Relaxed point defects in YBi3O6 (R-3)

Each is one defect in a periodic cell, named by the atoms that it adds and removes. Nearby atoms may have rearranged, and its site needn't be the most stable one. Unless it was free, the lattice is the bulk crystal's, which may come from another functional.

One interstitial P atom (Bi18O36PY6, charge -2, atomic moments summing to 0.7 μB), loosely relaxed in r2SCAN:
61
Lattice="5.1894 -8.9883 0 -5.1894 -8.9883 0 0 0 -11.1256" pbc="T T T"
O -1.095 -13.63 -10.481
O 1.869 -12.514 -10.411
O -0.884 -10.211 -10.442
O 0.508 -2.026 -10.291
O 3.462 -8.949 -9.871
Bi -2.6 -5.55 -9.858
O -4.254 -7.431 -9.816
Bi 1.383 -3.968 -9.796
Bi 0.978 -8.342 -9.654
O -0.527 -4.968 -9.523
Y -0.072 -12.005 -9.3
Bi -0.864 -15.559 -8.864
Bi 3.512 -10.867 -8.865
O 1.72 -6.477 -8.755
Bi -2.481 -9.378 -8.737
O -0.96 -7.857 -8.45
O 1.348 -10.638 -8.202
O 0.334 -13.822 -8.064
O -1.631 -11.191 -7.915
Y -0.015 -5.977 -7.439
P 0.311 -3.069 -7.227
O 3.608 -9.789 -6.945
O -0.4 -16.088 -6.743
O -3.157 -9.312 -6.606
Bi 1.6 -9.911 -6.105
O -1.788 -5.666 -6.116
Bi 0.753 -14.405 -5.954
Bi -2.623 -11.407 -5.876
O 0.625 -7.517 -5.84
O 0.988 -4.789 -5.652
Y 5.182 -8.976 -5.54
O 1.771 -11.919 -5.205
Bi -1.543 -7.967 -5.112
Bi -1.133 -3.82 -5.083
O -0.983 -13.46 -4.967
Bi 2.39 -6.377 -5.036
O -0.89 -10.13 -4.735
O 3.22 -8.746 -4.374
O -3.976 -7.432 -4.44
O 0.8 -1.714 -4.326
Y 0.03 -11.892 -3.708
O -1.364 -7.312 -3.052
O 1.822 -6.443 -3.005
O -0.545 -4.05 -2.781
O 0.946 -13.53 -2.414
Bi 2.762 -8.65 -2.287
Bi -3.608 -6.983 -2.331
Bi 0.844 -2.375 -2.302
O -1.589 -11.81 -2.078
O 1.171 -10.657 -2.149
Y -0.03 -6.016 -1.775
O 4.232 -10.256 -1.712
O -0.668 -16.45 -1.532
Bi 2.5 -12.342 -1.451
Bi -1.581 -13.925 -1.408
Bi -0.99 -9.644 -1.385
O -3.252 -9.086 -1.368
O -2.099 -5.712 -0.766
O 1.486 -4.682 -0.746
O 0.37 -7.805 -0.521
Y -5.07 -9.016 -0.051

One interstitial P atom (Bi18O36PY6, atomic moments summing to 0.6 μB), loosely relaxed in r2SCAN:
61
Lattice="5.1894 -8.9883 0 -5.1894 -8.9883 0 0 0 -11.1256" pbc="T T T"
Y -5.053 -9.117 -11.033
O 1.695 -12.623 -10.468
O -0.438 -10.253 -10.478
O -1.442 -13.507 -10.061
Bi 0.897 -8.486 -9.653
Bi -2.644 -5.551 -9.734
O 0.585 -1.803 -9.665
O 3.574 -8.856 -9.523
Bi 1.64 -4.148 -9.529
O -4.113 -7.819 -9.359
Y -0.034 -12.017 -9.093
Bi -0.911 -15.822 -8.865
O 1.668 -6.339 -8.89
Bi 3.708 -11.038 -8.834
O -0.944 -4.544 -8.818
Bi -2.64 -9.345 -8.72
O -0.962 -7.762 -8.684
O 0.938 -13.831 -8.098
O -2.006 -11.731 -8.051
O 1.245 -10.454 -8.117
Y -0.067 -6.113 -7.424
O 4.152 -10.665 -6.801
O -0.506 -16.125 -6.726
O -3.126 -9.224 -6.661
Bi 0.926 -14.417 -6.06
O 1.053 -4.629 -6.075
Bi -2.463 -11.764 -5.951
Bi 1.536 -10.046 -6.038
O 0.802 -7.662 -6.025
O -1.8 -6.062 -6.008
Y -5.157 -9.009 -5.63
O -0.951 -13.322 -5.493
O -0.537 -10.453 -5.441
O 1.842 -12.196 -5.166
Bi 2.416 -6.465 -5.154
Bi -0.897 -3.625 -5.208
Bi -1.624 -8.059 -5.117
O 3.286 -8.606 -4.484
O 0.365 -1.909 -4.472
O -3.739 -7.832 -4.33
Y -0.005 -11.999 -3.872
O -2.184 -11.93 -3.201
O 1.63 -6.537 -3.202
O -0.505 -4.036 -3.014
O -1.314 -7.364 -2.933
O 0.892 -10.436 -2.458
Bi 2.561 -8.768 -2.466
Bi 0.846 -2.355 -2.462
Bi -3.369 -7.018 -2.338
O 0.731 -13.345 -2.242
Y 0.085 -5.905 -1.816
P -1.149 -15.546 -1.684
O 4.187 -10.03 -1.61
Bi 2.437 -12.434 -1.366
Bi -0.845 -9.501 -1.362
O -3.327 -8.884 -1.272
Bi -1.582 -13.005 -1.125
O -1.925 -5.419 -0.799
O 0.351 -7.842 -0.632
O 1.408 -4.403 -0.637
O -0.38 -15.899 -0.345

One interstitial P atom (Bi18O36PY6, charge +2, atomic moments summing to 0.7 μB), loosely relaxed in r2SCAN:
61
Lattice="5.1894 -8.9883 0 -5.1894 -8.9883 0 0 0 -11.1256" pbc="T T T"
Y -5.097 -9.052 -11.061
O 1.694 -12.185 -10.589
O -1.34 -13.424 -10.531
O -0.656 -10.005 -10.396
O 3.141 -8.838 -10.099
Bi 1.763 -4.06 -9.987
O 0.952 -16.19 -9.92
Bi 0.854 -8.171 -9.798
Bi -2.654 -5.703 -9.791
Bi 3.025 -10.868 -9.367
Y -0.14 -11.943 -9.27
O 1.638 -5.986 -9.072
O 0.496 -1.562 -9.051
O -1.116 -6.987 -8.968
Bi -0.864 -15.507 -8.794
Bi -2.206 -9.303 -8.564
O -2.017 -11.531 -8.2
O 1.262 -10.493 -8.201
O 0.28 -13.818 -8.08
O -0.351 -3.72 -8.081
P 0.221 -2.305 -7.701
Y 0.112 -5.9 -7.357
O 4.276 -10.478 -7.005
O -0.511 -16.186 -6.758
O -3.133 -9.291 -6.481
O 0.837 -7.691 -6.215
Bi -2.905 -11.603 -6.049
Bi 1.544 -9.783 -5.983
Bi 0.902 -14.48 -5.95
O 1.337 -4.748 -5.864
O -1.522 -5.804 -5.816
Y -5.13 -8.952 -5.432
Bi -1.539 -8.006 -5.096
Bi 2.638 -6.357 -5.1
O 1.841 -12.403 -4.972
O -0.308 -10.13 -4.982
Bi -1.166 -3.766 -5.043
O -0.843 -13.767 -4.896
O 3.247 -8.856 -4.38
O -3.888 -7.399 -4.387
O 0.73 -1.834 -4.391
Y -0.005 -11.997 -3.778
O -1.346 -7.612 -2.961
O 1.932 -6.576 -3.031
O -0.736 -4.243 -3.038
O -1.72 -11.92 -2.273
Bi 2.714 -8.59 -2.288
Bi 0.935 -2.414 -2.277
O 0.684 -13.678 -2.214
O 1.059 -10.71 -2.205
Bi -3.609 -7.081 -2.243
Y -0.054 -6.053 -1.913
O -0.593 -16.632 -1.569
Bi -1.5 -13.985 -1.555
Bi 2.429 -12.369 -1.516
Bi -0.875 -9.687 -1.426
O -3.427 -9.372 -1.378
O -0.878 -1.707 -1.078
O 1.359 -4.657 -0.868
O 0.566 -7.903 -0.751
O -1.967 -5.728 -0.657

One interstitial C atom (Bi18CO36Y6, charge +2), loosely relaxed in r2SCAN:
61
Lattice="5.1894 -8.9883 0 -5.1894 -8.9883 0 0 0 -11.1256" pbc="T T T"
O 1.737 -12.255 -10.452
O -1.481 -13.213 -10.449
O -0.621 -9.898 -10.196
O 3.188 -8.987 -10.159
O -3.93 -7.366 -10.052
O -4.282 -10.41 -9.862
Bi 0.779 -8.324 -9.717
Bi -2.595 -5.769 -9.675
Bi 1.699 -3.906 -9.745
Bi 3.223 -10.953 -9.332
Y -0.119 -11.919 -9.232
O -0.854 -6.899 -9.005
Bi -1.065 -15.453 -8.822
Bi -2.711 -9.434 -8.798
O 2.075 -5.761 -8.437
O -2.165 -11.517 -8.275
O 1.435 -10.557 -8.192
O 0.098 -13.817 -8.08
O -0.35 -3.705 -7.788
Y 0.181 -5.98 -7.227
C 0.065 -2.661 -7.15
O -0.716 -1.631 -7.105
O -0.609 -16.212 -6.849
O -3.258 -9.422 -6.641
O 0.584 -7.841 -6.075
Bi 0.813 -14.535 -6.034
Bi -2.994 -11.624 -6.04
Bi 1.572 -9.973 -5.944
O -1.591 -5.854 -5.831
O 1.2 -4.78 -5.599
Y -5.164 -8.943 -5.499
O 1.75 -12.325 -5.131
O -0.385 -10.275 -5.103
Bi -1.378 -8.185 -5.082
Bi 2.617 -6.257 -4.955
O -0.901 -13.785 -4.916
Bi -1.289 -3.933 -4.923
O 3.224 -9.119 -4.404
O -4.195 -7.285 -4.441
O 0.902 -1.706 -4.39
Y -0.04 -12.052 -3.744
O -0.854 -7.876 -3.005
O -1.238 -4.632 -2.981
O 1.977 -6.119 -2.948
O -1.871 -11.923 -2.443
Bi -3.789 -6.907 -2.381
O 0.786 -13.626 -2.282
O 1.031 -10.584 -2.308
Bi 2.739 -8.897 -2.323
Bi 1.063 -2.211 -2.336
Y -0.013 -6.072 -1.824
O -0.575 -16.382 -1.7
O -3.471 -9.273 -1.663
O 4.167 -10.336 -1.554
Bi -1.785 -13.959 -1.489
Bi -0.812 -9.564 -1.474
Bi 2.481 -12.544 -1.432
O 0.503 -7.931 -0.652
O 1.359 -4.713 -0.681
O -1.906 -5.535 -0.525
Y 0.043 -17.876 -0.086

One interstitial C atom (Bi18CO36Y6, charge +4), loosely relaxed in r2SCAN:
61
Lattice="5.1894 -8.9883 0 -5.1894 -8.9883 0 0 0 -11.1256" pbc="T T T"
O -0.321 -10.146 -10.554
O -1.261 -13.532 -10.479
O 1.903 -12.484 -10.494
O 2.93 -9.175 -10.391
Bi 0.97 -8.547 -9.86
Bi -2.679 -5.688 -9.804
Bi 1.822 -4.103 -9.78
Bi 3.351 -11.222 -9.467
O -4.433 -8.025 -9.357
Y -0.017 -12.012 -9.334
O -1.078 -4.55 -9.03
Bi -0.905 -15.591 -8.708
Bi -2.701 -9.18 -8.64
O 1.855 -5.861 -8.601
O 0.588 -1.95 -8.603
O -1.517 -7.33 -8.508
O 1.399 -10.597 -8.289
O 0.507 -14.019 -8.227
O -1.781 -11.712 -8.081
Y -0.127 -5.888 -7.54
C 0.182 -2.37 -7.466
O 0.615 -3.507 -6.982
O -0.722 -1.686 -6.807
O -0.616 -16.021 -6.593
O -3.171 -9.404 -6.564
Bi 1.549 -9.985 -6.165
Bi -2.186 -11.569 -6.059
Bi 0.857 -14.402 -5.996
O 0.719 -7.568 -6.048
O -1.393 -5.663 -5.692
O -0.434 -10.436 -5.452
Y -5.091 -8.933 -5.361
O -0.803 -13.307 -5.213
Bi 2.469 -6.609 -5.152
Bi -1.463 -7.759 -5.086
O 2.048 -11.906 -5.007
Bi -1.033 -3.506 -4.886
O 3.154 -8.522 -4.582
O -3.93 -7.26 -4.442
O 0.137 -1.594 -3.916
Y 0.186 -11.932 -3.688
O 1.832 -6.676 -3.068
O -1.304 -7.447 -2.989
O -0.711 -4.149 -2.82
O 0.843 -10.029 -2.7
O 1.022 -13.669 -2.516
Bi 2.42 -8.623 -2.29
Bi -3.637 -6.883 -2.307
O -1.488 -11.666 -2.19
Bi 0.986 -2.354 -2.084
Y 0.024 -6.049 -1.835
Bi -1.551 -14.016 -1.458
Bi 2.735 -12.52 -1.502
Bi -1.012 -9.599 -1.485
O -3.652 -9.333 -1.381
O -0.551 -16.092 -1.244
O 0.79 -7.939 -0.809
O -1.898 -5.499 -0.757
O 1.567 -4.918 -0.687
O -0.636 -2.12 -0.48
Y 5.024 -8.89 -0.067

One interstitial C atom (Bi18CO36Y6), loosely relaxed in r2SCAN:
61
Lattice="5.1894 -8.9883 0 -5.1894 -8.9883 0 0 0 -11.1256" pbc="T T T"
Y 0.005 -17.931 -11.062
O -0.957 -13.747 -10.5
O -0.521 -10.106 -10.513
O 1.915 -12.358 -10.388
O 3.108 -9.387 -10.167
Bi 1.381 -3.567 -10.177
Bi 0.959 -8.589 -9.833
O -3.93 -7.545 -9.719
Bi -2.486 -5.826 -9.736
Y -0.046 -12.018 -9.371
O -0.388 -4.502 -9.435
O 0.521 -1.38 -9.365
Bi -1.103 -15.415 -8.902
O -1.013 -7.344 -8.934
Bi 3.488 -10.994 -8.807
Bi -2.7 -9.294 -8.828
O 2.164 -5.899 -8.262
O 1.255 -10.547 -8.204
O 0.212 -13.84 -8.1
O -1.637 -11.311 -7.968
Y 0.133 -5.867 -7.66
O 3.609 -9.732 -7.033
O -0.647 -15.943 -6.663
O -3.198 -9.129 -6.729
O 0.689 -3.944 -6.394
O -1.694 -5.832 -6.247
Bi 0.637 -14.349 -6.077
Bi 1.598 -9.894 -6.127
Bi -2.216 -11.455 -5.977
O 0.672 -7.391 -5.987
Y -0.037 -17.842 -5.705
C -0.058 -3.268 -5.618
Bi -1.665 -7.841 -5.254
O 1.851 -11.894 -5.179
O 0.258 -2.098 -5.242
O -0.972 -13.239 -5.131
Bi 2.432 -6.549 -5.073
O -0.695 -10.308 -4.917
O 3.256 -8.465 -4.487
O -3.859 -7.458 -4.468
Bi -1.758 -4.373 -4.521
Y 0.128 -11.962 -3.577
O -1.464 -7.018 -3.167
O 1.783 -6.6 -3.037
O -0.344 -4.133 -2.696
O 1.253 -13.646 -2.503
Bi -3.462 -6.854 -2.297
Bi 2.64 -8.67 -2.209
O 1.318 -10.748 -2.147
Bi 0.97 -2.398 -2.059
O -1.461 -11.78 -1.941
Y 0.061 -6.112 -1.715
O 4.33 -10.231 -1.623
Bi -1.557 -14.207 -1.352
Bi -1.077 -9.703 -1.433
Bi 2.661 -12.228 -1.255
O 4.161 -7.365 -1.101
O -3.22 -9.317 -1
O 0.775 -8.066 -0.773
O -1.983 -5.999 -0.653
O 1.691 -5.252 -0.49

One interstitial C atom (Bi18CO36Y6, charge -2), loosely relaxed in r2SCAN:
61
Lattice="5.1894 -8.9883 0 -5.1894 -8.9883 0 0 0 -11.1256" pbc="T T T"
Y 0.023 -0.1 -11.076
O -1.44 -13.37 -10.474
O 1.774 -12.556 -10.524
O -0.465 -10.168 -10.43
Bi -2.596 -5.49 -9.814
Bi 0.769 -8.472 -9.688
Bi 1.705 -4.184 -9.687
O 3.478 -8.831 -9.637
O 0.629 -1.693 -9.65
Y -0.044 -12.04 -9.277
O -4.146 -7.894 -9.245
Bi -0.835 -15.755 -8.884
Bi 3.65 -10.934 -8.852
Bi -2.742 -9.444 -8.751
O 1.726 -6.164 -8.76
O -1.016 -7.65 -8.669
O -1.012 -4.505 -8.727
O 0.679 -13.921 -8.205
O -1.963 -11.864 -8.075
O 1.263 -10.574 -8.125
Y -0.056 -6.042 -7.407
O 3.941 -10.363 -6.843
O -0.59 -16.088 -6.743
O -3.293 -9.55 -6.693
Bi 1.541 -10.095 -6.072
Bi 0.862 -14.376 -6.05
Bi -2.49 -11.627 -5.985
O 0.979 -4.574 -5.969
O 0.628 -7.617 -5.887
O -1.701 -5.858 -5.829
Y -0.016 -17.937 -5.6
O -0.566 -10.471 -5.54
O 1.682 -12.151 -5.256
O -1.043 -13.518 -5.159
Bi -0.956 -3.725 -5.154
Bi -1.478 -7.987 -5.1
Bi 2.483 -6.367 -5.129
O -3.883 -7.42 -4.547
O 0.376 -1.805 -4.393
O 3.475 -8.309 -4.266
Y -0.085 -11.951 -3.79
O -2.079 -11.117 -3.25
O -0.906 -7.706 -3.077
O 1.976 -6.056 -3.065
O -0.852 -4.259 -3.111
O 0.911 -13.543 -2.535
Bi 1.086 -2.153 -2.453
Bi -3.899 -6.858 -2.45
O 0.769 -10.597 -2.263
Bi 2.772 -8.538 -2.223
Y -0.022 -5.986 -1.934
O -3.723 -9.164 -1.67
Bi -1.792 -13.869 -1.534
Bi 2.544 -12.404 -1.521
O 3.985 -10.231 -1.457
Bi -0.891 -9.482 -1.481
C -0.821 -15.913 -1.372
O -1.72 -5.277 -0.684
O 0.371 -7.829 -0.625
O 1.398 -4.873 -0.622
O -0.038 -15.885 -0.226

One interstitial C atom (Bi18CO36Y6, charge -1, atomic moments summing to 0.7 μB), loosely relaxed in r2SCAN:
61
Lattice="5.1894 -8.9883 0 -5.1894 -8.9883 0 0 0 -11.1256" pbc="T T T"
O -3.461 -7.857 -10.825
O -1.417 -13.318 -10.442
O 1.791 -12.526 -10.382
O -0.31 -10.172 -10.418
C -3.915 -7.43 -9.653
Bi 1.712 -4.053 -9.676
O 3.498 -8.647 -9.646
Bi 0.838 -8.42 -9.596
O 0.565 -1.471 -9.551
Bi -2.522 -5.337 -9.521
Y -0.032 -11.988 -9.152
Bi -0.857 -15.657 -8.852
O 1.565 -6.049 -8.875
Bi 3.667 -10.883 -8.772
Bi -2.752 -9.252 -8.671
O -0.939 -7.646 -8.502
O -0.916 -4.19 -8.351
O 0.787 -13.833 -8.084
O -1.954 -11.981 -7.997
O 1.234 -10.495 -8.032
Y -0.028 -5.984 -7.328
O -0.24 -16.241 -6.843
O 3.858 -10.355 -6.735
O -3.272 -9.593 -6.603
Bi 0.864 -14.498 -5.969
Bi -2.468 -11.666 -5.965
Bi 1.577 -10.045 -5.938
O -1.735 -5.865 -5.764
O 1.133 -4.732 -5.829
O 0.61 -7.573 -5.73
Y 0.011 -0.075 -5.479
O -0.635 -10.497 -5.267
O -0.993 -13.531 -5.11
Bi 2.425 -6.309 -5.06
Bi -1.06 -3.735 -5.089
O 1.859 -12.081 -4.978
Bi -1.48 -7.967 -5.025
O -4.058 -7.448 -4.372
O 0.557 -1.985 -4.399
O 3.288 -8.824 -4.294
Y -0.028 -12.01 -3.689
O 1.872 -6.144 -3.031
O -0.931 -4.247 -3.028
O -1.179 -7.6 -2.948
O -1.97 -11.941 -2.478
Bi 0.934 -2.378 -2.366
O 0.7 -13.606 -2.264
O 0.802 -10.378 -2.347
Bi 2.657 -8.733 -2.293
Bi -3.806 -7.116 -2.273
O -3.754 -9.344 -1.869
Y -0.07 -5.98 -1.827
O -0.706 -16.415 -1.528
Bi -1.752 -13.949 -1.454
O 3.89 -10.36 -1.453
Bi 2.454 -12.538 -1.389
Bi -0.884 -9.496 -1.304
O 1.362 -4.687 -0.662
O 0.336 -7.818 -0.563
O -1.827 -5.355 -0.565
Y 5.071 -9.114 -0.084

One interstitial C atom (Bi18CO36Y6, charge +1, atomic moments summing to 0.7 μB), loosely relaxed in r2SCAN:
61
Lattice="5.1894 -8.9883 0 -5.1894 -8.9883 0 0 0 -11.1256" pbc="T T T"
Y -4.953 -9.047 -11.068
O 1.702 -12.616 -10.659
O -0.467 -10.163 -10.689
O -1.383 -13.287 -10.537
C 2.944 -8.632 -10.45
Bi 0.718 -8.433 -9.882
O 0.399 -1.781 -9.797
Bi -2.628 -5.536 -9.738
Bi 1.805 -4.057 -9.665
O -4.164 -7.64 -9.477
Y 0.007 -11.955 -9.384
O 3.642 -8.736 -9.258
Bi 3.763 -11.205 -8.786
O -0.92 -4.411 -8.816
Bi -0.93 -15.558 -8.737
Bi -2.646 -9.017 -8.713
O 1.855 -6.063 -8.738
O -1.469 -7.285 -8.395
O 0.88 -10.182 -8.283
O 0.909 -13.771 -8.225
O -1.901 -12.049 -8.129
Y 0.014 -5.963 -7.415
O -0.809 -1.765 -6.796
O -0.74 -16.178 -6.732
O -3.214 -9.071 -6.71
Bi 1.355 -9.903 -6.203
Bi 1.08 -14.171 -6.1
Bi -2.412 -11.803 -6.083
O 0.968 -4.374 -6.109
O 0.764 -7.551 -5.977
O -1.732 -5.703 -5.904
O 1.676 -12.142 -5.613
Y -5.147 -8.956 -5.605
O -1.002 -13.305 -5.309
O -0.552 -10.348 -5.31
Bi -1.749 -7.822 -5.225
Bi -0.822 -3.463 -5.222
Bi 2.571 -6.531 -5.15
O 3.295 -8.542 -4.454
O -3.821 -7.531 -4.386
O 0.67 -1.835 -4.441
Y 0.133 -11.966 -3.834
O -1.469 -7.219 -3.065
O 1.99 -6.348 -3.056
O -0.391 -3.94 -2.904
O 1.384 -13.558 -2.799
O 1.442 -10.617 -2.647
O -1.627 -12.122 -2.432
Bi 2.655 -8.834 -2.374
Bi 0.939 -2.34 -2.421
Bi -3.416 -6.786 -2.308
Y 0.08 -5.975 -1.964
O 4.525 -9.937 -1.822
Bi -1.727 -14.012 -1.461
Bi 2.678 -12.424 -1.482
Bi -1.02 -9.541 -1.522
O -2.981 -8.861 -0.923
O 0.331 -7.943 -0.93
O -1.931 -5.555 -0.911
O 1.481 -4.715 -0.746
O 3.535 -7.67 -0.107

One interstitial C atom (Bi18CO36Y6, charge +3, atomic moments summing to 0.6 μB), loosely relaxed in r2SCAN:
61
Lattice="5.1894 -8.9883 0 -5.1894 -8.9883 0 0 0 -11.1256" pbc="T T T"
O -1.251 -13.568 -10.341
O 1.838 -12.621 -10.337
O -0.665 -10.136 -10.279
O 0.763 -16.106 -10.063
Bi 1.725 -3.971 -9.853
O 3.404 -8.676 -9.749
Bi 0.727 -8.488 -9.689
Bi -2.727 -5.702 -9.694
O 0.684 -1.301 -9.379
O -0.614 -4.263 -9.337
Y 0.044 -11.984 -9.181
Bi 3.509 -10.621 -8.87
O 1.749 -5.936 -8.947
Bi -1.012 -15.548 -8.847
Bi -2.67 -9.516 -8.601
O -0.899 -7.456 -8.584
O 0.512 -13.901 -8.093
O 1.355 -10.48 -8.117
C -0.676 -4.15 -8.042
O -1.824 -11.445 -7.927
Y 0.371 -6.281 -7.356
O -1.7 -4.637 -7.42
O 0.383 -3.787 -7.39
O 3.715 -10.096 -6.777
O -0.473 -16.028 -6.511
O -3.254 -9.568 -6.472
O 1.503 -7.688 -6.253
Bi 0.815 -14.36 -6.072
Bi -2.542 -11.675 -5.901
Bi 1.744 -9.921 -5.944
O -0.736 -13.101 -5.368
Y 5.147 -9.048 -5.433
Bi -1.683 -8.269 -4.962
Bi 2.726 -6.475 -4.864
Bi -1.022 -3.707 -4.836
O 2.175 -11.994 -4.718
O -1.27 -10.354 -4.683
O 0.214 -2.039 -4.353
O 3.14 -8.781 -4.332
O -3.693 -7.871 -4.313
Y 0.133 -11.937 -3.594
O -1.241 -7.738 -2.951
O 1.764 -6.781 -2.922
O -0.719 -4.203 -2.773
O 0.952 -10.329 -2.382
O 0.682 -13.633 -2.208
Bi 2.572 -8.7 -2.222
Bi -3.639 -7.18 -2.215
O -1.584 -11.972 -2.099
Bi 0.86 -2.539 -2.134
O -0.566 -16.576 -1.736
Y -0.045 -6.13 -1.749
Bi -1.393 -14.004 -1.375
Bi -0.99 -9.678 -1.393
O -3.428 -9.25 -1.367
Bi 2.563 -12.568 -1.283
O -0.828 -1.824 -1.015
O 1.302 -4.543 -0.76
O -2.007 -5.632 -0.66
O 0.398 -7.949 -0.601
Y -5.167 -8.984 -0.005

One interstitial S atom (Bi18O36SY6, charge -2), loosely relaxed in r2SCAN:
61
Lattice="5.1894 -8.9883 0 -5.1894 -8.9883 0 0 0 -11.1256" pbc="T T T"
O 0.635 -2.168 -10.831
O -1.163 -13.47 -10.461
O 1.874 -12.477 -10.465
O -0.753 -10.178 -10.398
Bi 1.392 -3.989 -9.86
O -4.198 -7.458 -9.845
Bi -2.548 -5.479 -9.834
Bi 0.959 -8.296 -9.689
O 3.656 -8.87 -9.584
Y -0.012 -11.972 -9.28
O -0.617 -4.669 -9.21
O 1.633 -6.351 -8.942
Bi -0.759 -15.627 -8.83
Bi 3.474 -10.831 -8.702
Bi -2.438 -9.403 -8.637
O -0.901 -7.802 -8.555
O 0.633 -13.784 -8.077
O 1.285 -10.485 -8.104
O -1.448 -11.154 -7.789
S 0.64 -2.214 -7.648
Y -0.023 -6.028 -7.424
O -0.258 -16.154 -6.827
O 3.486 -9.954 -6.693
O -2.899 -9.076 -6.513
O -1.884 -5.638 -6.242
O 0.94 -7.585 -6.1
Bi 1.03 -14.238 -5.996
Bi 1.482 -9.931 -6.027
Bi -2.463 -11.501 -5.83
O 0.973 -4.785 -5.762
Y -5.101 -9.007 -5.643
O 1.618 -12.109 -5.219
O -1.106 -13.241 -5.102
Bi -1.589 -7.966 -5.065
Bi 2.517 -6.356 -5.131
Bi -0.754 -3.588 -5.107
O -1.065 -10.183 -4.63
O 3.459 -8.513 -4.36
O -3.751 -7.616 -4.382
O 0.631 -1.888 -4.415
Y -0.026 -11.941 -3.657
O 1.801 -6.44 -3.138
O -0.702 -4.191 -3.057
O -1.407 -7.491 -2.886
Bi 2.823 -8.587 -2.35
O 0.792 -13.55 -2.306
Bi -3.566 -7.1 -2.291
O -1.711 -11.849 -2.078
O 1.045 -10.64 -2.105
Bi 0.907 -2.324 -2.13
Y -0.027 -6.023 -1.9
O 4.144 -10.269 -1.698
O -3.439 -9.224 -1.562
O -0.692 -16.467 -1.468
Bi 2.476 -12.386 -1.482
Bi -1.573 -13.918 -1.365
Bi -0.878 -9.647 -1.362
O -1.973 -5.561 -0.757
O 1.406 -4.724 -0.778
O 0.332 -7.797 -0.569
Y -5.116 -9.053 -0.015

One interstitial S atom (Bi18O36SY6), loosely relaxed in r2SCAN:
61
Lattice="5.1894 -8.9883 0 -5.1894 -8.9883 0 0 0 -11.1256" pbc="T T T"
O 1.756 -12.436 -10.497
O -1.379 -13.335 -10.402
O -0.67 -9.993 -10.344
O 3.339 -8.643 -9.989
O 0.925 -16.239 -9.888
Bi -2.576 -5.783 -9.83
Bi 0.712 -8.343 -9.703
Bi 1.723 -4.043 -9.736
O 0.647 -1.363 -9.619
Y -0.013 -11.935 -9.26
Bi 3.478 -10.604 -8.989
O -0.681 -4.409 -8.871
Bi -2.752 -9.505 -8.759
O -1.081 -7.268 -8.844
Bi -0.986 -15.523 -8.739
O 1.822 -5.902 -8.647
O 1.27 -10.3 -8.251
O -1.994 -11.467 -8.161
O 0.156 -13.729 -7.971
S -1.828 -4.043 -7.66
Y 0.037 -6.034 -7.284
O 3.702 -9.86 -6.979
O -0.5 -16.124 -6.685
O -3.393 -9.615 -6.684
O 0.898 -7.775 -6.186
Bi 1.677 -9.883 -6.068
Bi 0.922 -14.37 -6.044
Bi -2.553 -11.525 -5.906
O 1.133 -4.678 -5.801
Y 5.178 -8.997 -5.514
O -1.294 -5.906 -5.281
O 1.811 -12.396 -5.137
Bi 2.571 -6.26 -5.089
O -0.855 -13.674 -4.993
O -0.857 -10.457 -5.004
Bi -1.561 -8.064 -5.02
Bi -0.901 -3.806 -4.967
O 3.229 -8.901 -4.387
O -3.734 -7.656 -4.432
O 0.898 -1.824 -4.341
Y 0.07 -12.043 -3.707
O -1.055 -7.809 -2.985
O 2.021 -6.296 -3.019
O -0.374 -4.105 -2.865
O -1.85 -12.12 -2.438
O 1.187 -10.641 -2.277
Bi 2.786 -8.8 -2.313
Bi -3.603 -7.014 -2.338
Bi 0.974 -2.392 -2.289
O 0.754 -13.589 -2.173
Y 0.05 -6.077 -1.894
O -0.491 -16.466 -1.796
O 4.247 -10.296 -1.567
Bi -1.647 -14.04 -1.444
Bi 2.439 -12.449 -1.375
Bi -0.904 -9.592 -1.443
O -3.226 -9.03 -1.31
O -1.913 -5.71 -0.76
O 0.386 -7.958 -0.695
O 1.398 -4.847 -0.608
Y 0.069 -17.841 -0.069

One interstitial S atom (Bi18O36SY6, charge +2), loosely relaxed in r2SCAN:
61
Lattice="5.1894 -8.9883 0 -5.1894 -8.9883 0 0 0 -11.1256" pbc="T T T"
O 1.754 -12.689 -10.499
O -1.39 -13.37 -10.406
O -0.586 -10.101 -10.426
Bi -2.529 -5.819 -9.889
O 0.962 -16.179 -9.82
O 3.549 -8.663 -9.761
Bi 0.776 -8.478 -9.754
Bi 1.743 -4.01 -9.763
O 0.663 -1.41 -9.53
Y 0.028 -11.992 -9.262
Bi 3.664 -10.628 -8.966
O -0.909 -7.509 -8.788
O 1.823 -5.975 -8.839
Bi -0.963 -15.541 -8.715
Bi -2.66 -9.497 -8.746
O -0.648 -4.436 -8.602
O -1.952 -11.496 -8.172
O 1.301 -10.423 -8.198
O 0.198 -13.732 -7.896
S -1.942 -4.212 -7.648
Y 0.246 -6.217 -7.365
O 3.822 -10.118 -6.88
O -3.232 -9.462 -6.677
O -0.627 -16.106 -6.604
O -1.847 -5.442 -6.592
Bi 1.743 -10.057 -6.105
Bi -2.564 -11.668 -5.961
Bi 0.668 -14.216 -5.898
O 0.966 -7.692 -5.925
O 0.95 -4.707 -5.802
Y -5.142 -8.993 -5.548
O 1.485 -12.142 -5.33
O -1.116 -13.3 -5.074
Bi -1.609 -8.192 -5.108
Bi -0.715 -3.614 -5.021
Bi 2.56 -6.535 -4.94
O -1.155 -10.273 -4.838
O 0.681 -2.012 -4.486
O -3.642 -7.909 -4.354
O 3.352 -8.707 -4.301
Y -0.035 -11.852 -3.642
O -1.122 -7.642 -3.082
O -0.347 -4.141 -2.971
O 2.024 -6.472 -2.857
O 0.669 -13.518 -2.26
O -1.847 -12.027 -2.307
O 1.273 -10.631 -2.285
Bi -3.522 -7.008 -2.343
Bi 2.867 -8.777 -2.212
Bi 0.961 -2.531 -2.217
Y 0.047 -6.075 -1.881
O -0.44 -16.465 -1.679
Bi -1.557 -13.992 -1.441
Bi 2.399 -12.457 -1.403
O 4.324 -10.359 -1.404
Bi -0.939 -9.511 -1.444
O -3.068 -8.853 -1.121
O -1.976 -5.736 -0.856
O 0.324 -7.894 -0.662
O 1.298 -4.488 -0.748
Y -5.009 -8.844 -0.024
